Crystal record: Fr2KScI6 (Fm-3m)

Fr2KScI6 was built from Fr2KYBr6 (Fm-3m; itself a constructed crystal) by replacing Br by I, then replacing Y by Sc.

r2SCAN: meta-GGA DFT (our DFT code), gave the structure
HSE06: hybrid DFT (our DFT code), at the r2SCAN geometry
PBEsol: plane-wave DFT (our DFT code), relaxed for itself

Computing times, on virtual CPUs of a shared AMD EPYC server
Method | k-points | One run
r2SCAN (our DFT code) | 4×4×4 | 86 s on 1 CPU
PBEsol (our DFT code) | 4×4×4 | 39 s on 1 CPU
SCAN (VASP) | 4×4×4 | not given
SCAN+rVV10 (VASP) | 4×4×4 | not given
HSE06 (our DFT code) | 2×2×2 | 47 s on 2 CPUs
HISS (our DFT code) | 2×2×2 | 50 s on 2 CPUs
HSE06+BSE (VASP) | 3×3×3 | not given
One run is the wall time to compute the 10-atom cell from scratch, at fixed geometry with those k-points, plus any analysis of its bands, orbitals and charges, which differs between methods. The time of a method with +BSE in its name includes its semilocal bands and screening, but not the run whose gap it borrows.

Spin-orbit coupling is left out of the properties listed below, though the crystal holds I. The formation energy's elemental references include the I2 molecule.

Property | Method and value
Band gap (eV) | r2SCAN gives 2.72, HSE06 gives 3.53, PBEsol gives 2.36
Formation energy (eV/atom) | r2SCAN gives −1.775, PBEsol gives −1.581
Volume per atom (Å³) | r2SCAN gives 48.25, PBEsol gives 46.01
Bulk modulus (GPa) | PBEsol gives 13
Long-wavelength refractive index | r2SCAN gives 1.83, PBEsol gives 1.93
Shear modulus (GPa) | PBEsol gives 4

In r2SCAN the gap is nearly direct; the valence edge is mainly I p; the conduction edge is mainly Sc d. Excitons were added by the Bethe-Salpeter equation (HSE06+BSE, in VASP), on r2SCAN bands moved rigidly to the gap of HSE06. In tests, such excitons' binding energies lay 10 to 90% above those of published calculations. The ions are held still. In a polar crystal their screening weakens the real binding, at times severalfold if it is well under 1 eV. HSE06's gap is often 1 to 3 eV too narrow in a wide-gap crystal, and about 1 eV in a thin film, which puts the excitons too low by as much, and an index up to 15% too high. In HSE06+BSE, the lowest direct exciton's binding energy is 1.37 eV and the lowest bright exciton's energy is 2.59 eV. The binding energy counts from the smallest direct gap, and that exciton is dark or weak.

At 0 K, r2SCAN finds a vibration that is very soft or unstable.

The crystal is cubic (Fm-3m). Its primitive cell in extended XYZ format, in Å:
10
Lattice="0 6.2254 6.2254 6.2254 0 6.2254 6.2254 6.2254 0" pbc="T T T"
K 0 0 0
I 3.34 6.225 6.225
I 9.111 6.225 6.225
I 6.225 3.34 6.225
I 6.225 9.111 6.225
I 6.225 6.225 3.34
I 6.225 6.225 9.111
Sc 6.225 6.225 6.225
Fr 3.113 3.113 3.113
Fr 9.338 9.338 9.338

K has 6 I at 3.34 Å; Sc has 6 I at 2.89 Å.